Relaxed crystal structures

CdGe7Te8 (R3m), relaxed in r2SCAN+rVV10:
{"group": "R3m", "cell": {"a": 8.378, "c": 21.481}, "sites": [["Cd", "3a", 0, 0, 0.009], ["Ge", "3a", 0, 0, 0.5097], ["Ge", "9b", 0.5023, 0.4977, 0.0071], ["Ge", "9b", 0.5007, 0.4993, 0.5088], ["Te", "3a", 0, 0, 0.2734], ["Te", "3a", 0, 0, 0.7738], ["Te", "9b", 0.4952, 0.5048, 0.2722], ["Te", "9b", 0.4972, 0.5028, 0.7735]]}

HgCdSb2 (P212121), relaxed in r2SCAN+rVV10:
{"group": "P2_12_12_1", "cell": {"a": 6.685, "b": 8.142, "c": 8.529}, "sites": [["Cd", "4a", 0.4371, 0.1091, 0.8856], ["Hg", "4a", 0.5349, 0.8576, 0.1721], ["Sb", "4a", 0.1274, 0.0819, 0.113], ["Sb", "4a", 0.8462, 0.9311, 0.9121]]}

CdGe6Te7 (R3), relaxed in r2SCAN+rVV10:
{"group": "R3", "cell": {"a": 11.082, "c": 10.738}, "sites": [["Cd", "3a", 0, 0, 0.003], ["Ge", "9b", 0.4304, 0.1459, 0.0034], ["Ge", "9b", 0.571, 0.8576, 0.0039], ["Te", "3a", 0, 0, 0.5342], ["Te", "9b", 0.4294, 0.1449, 0.5324], ["Te", "9b", 0.5793, 0.8637, 0.5319]]}

CdGe6Te7 (R3), relaxed in r2SCAN:
{"group": "R3", "cell": {"a": 11.113, "c": 11.08}, "sites": [["Cd", "3a", 0, 0, 0.003], ["Ge", "9b", 0.4301, 0.1451, 0.0047], ["Ge", "9b", 0.57, 0.8581, 0.0066], ["Te", "3a", 0, 0, 0.5424], ["Te", "9b", 0.4313, 0.1453, 0.5405], ["Te", "9b", 0.5802, 0.8648, 0.5407]]}

Pb6CdTe7 (R-3), relaxed in r2SCAN+rVV10:
{"group": "R-3", "cell": {"a": 12.022, "c": 11.139}, "sites": [["Pb", "18f", 0.0467, 0.2402, 0.6648], ["Cd", "3a", 0, 0, 0], ["Te", "3b", 0, 0, 0.5], ["Te", "18f", 0.0445, 0.227, 0.1618]]}

Bi2CdTe4 (R-3m), relaxed in r2SCAN+rVV10:
{"group": "R-3m", "cell": {"a": 4.381, "c": 41.549}, "sites": [["Cd", "3a", 0, 0, 0], ["Bi", "6c", 0, 0, 0.4231], ["Te", "6c", 0, 0, 0.1307], ["Te", "6c", 0, 0, 0.2934]]}

CdGe6Te7 (R3m), relaxed in r2SCAN+rVV10:
{"group": "R3m", "cell": {"a": 4.232, "c": 75.583}, "sites": [["Cd", "3a", 0, 0, 0.6841], ["Ge", "3a", 0, 0, 0.4068], ["Ge", "3a", 0, 0, 0.7866], ["Ge", "3a", 0, 0, 0.1664], ["Ge", "3a", 0, 0, 0.5462], ["Ge", "3a", 0, 0, 0.9259], ["Ge", "3a", 0, 0, 0.3057], ["Te", "3a", 0, 0, -0.0002], ["Te", "3a", 0, 0, 0.7214], ["Te", "3a", 0, 0, 0.1005], ["Te", "3a", 0, 0, 0.4803], ["Te", "3a", 0, 0, 0.8601], ["Te", "3a", 0, 0, 0.2399], ["Te", "3a", 0, 0, 0.6197]]}

GeTe (R3m), relaxed in r2SCAN+rVV10:
{"group": "R3m", "cell": {"a": 4.172, "c": 10.81}, "sites": [["Ge", "3a", 0, 0, 0], ["Te", "3a", 0, 0, 0.5323]]}

CdGe6Te7 (R3m), relaxed in r2SCAN+rVV10:
{"group": "R3m", "cell": {"a": 4.218, "c": 73.402}, "sites": [["Cd", "3a", 0, 0, 0.3541], ["Ge", "3a", 0, 0, 0.498], ["Ge", "3a", 0, 0, 0.6404], ["Ge", "3a", 0, 0, 0.7839], ["Ge", "3a", 0, 0, 0.9263], ["Ge", "3a", 0, 0, 0.0703], ["Ge", "3a", 0, 0, 0.2121], ["Te", "3a", 0, 0, 0.0007], ["Te", "3a", 0, 0, 0.1441], ["Te", "3a", 0, 0, 0.2865], ["Te", "3a", 0, 0, 0.4301], ["Te", "3a", 0, 0, 0.5724], ["Te", "3a", 0, 0, 0.7161], ["Te", "3a", 0, 0, 0.8583]]}

CdGe6Te7 (Cm), relaxed in r2SCAN+rVV10:
{"group": "Cm", "cell": {"a": 7.557, "b": 4.217, "c": 23.984, "beta": 95.63}, "sites": [["Cd", "2a", 0.3741, 0, 0.0623], ["Ge", "2a", 0.5262, 0, 0.4892], ["Ge", "2a", 0.6382, 0, 0.9148], ["Ge", "2a", 0.8169, 0, 0.3473], ["Ge", "2a", 0.937, 0, 0.7734], ["Ge", "2a", 0.0986, 0, 0.2062], ["Ge", "2a", 0.2321, 0, 0.6313], ["Te", "2a", -0.0495, 0, -0.0148], ["Te", "2a", 0.1299, 0, 0.418], ["Te", "2a", 0.2484, 0, 0.8445], ["Te", "2a", 0.4197, 0, 0.2756], ["Te", "2a", 0.5432, 0, 0.7025], ["Te", "2a", 0.7071, 0, 0.1341], ["Te", "2a", 0.8373, 0, 0.5604]]}
